Relaxed structures from a DFT study of gaseous RhI(CO)2; name: dicarbonyliodorhodium

They can include metastable forms and fragments. An ion may have rearranged or come apart. Learned potentials proposed many of the starting structures.

The neutral form of RhI(CO)2 (2 C, 1 I, 2 O and 1 Rh atoms, singlet), relaxed in ωB97X-D3(BJ):
6
pbc="F F F"
Rh 0.417 -0.106 -0.733
I 0.916 -2.406 -1.668
C 0.122 1.672 -0.164
O -0.064 2.731 0.197
C -0.431 -0.739 0.727
O -0.96 -1.152 1.641

The cation of RhI(CO)2 (2 C, 1 I, 2 O and 1 Rh atoms, charge +1, doublet), relaxed in ωB97X-D3(BJ):
6
pbc="F F F"
Rh -0.186 0.096 0.905
I -0.263 -2.067 2.084
C 0.9 -0.662 -0.371
O 1.567 -1.122 -1.149
C -0.812 1.509 -0.362
O -1.207 2.245 -1.106

The anion of RhI(CO)2 (2 C, 1 I, 2 O and 1 Rh atoms, charge -1, doublet), relaxed in ωB97X-D3(BJ):
6
pbc="F F F"
Rh 0.299 -0.408 -0.484
I 1.27 -2.326 -2.058
C 0.264 1.439 -0.389
O 0.148 2.569 -0.179
C -0.683 -0.648 1.067
O -1.298 -0.626 2.043
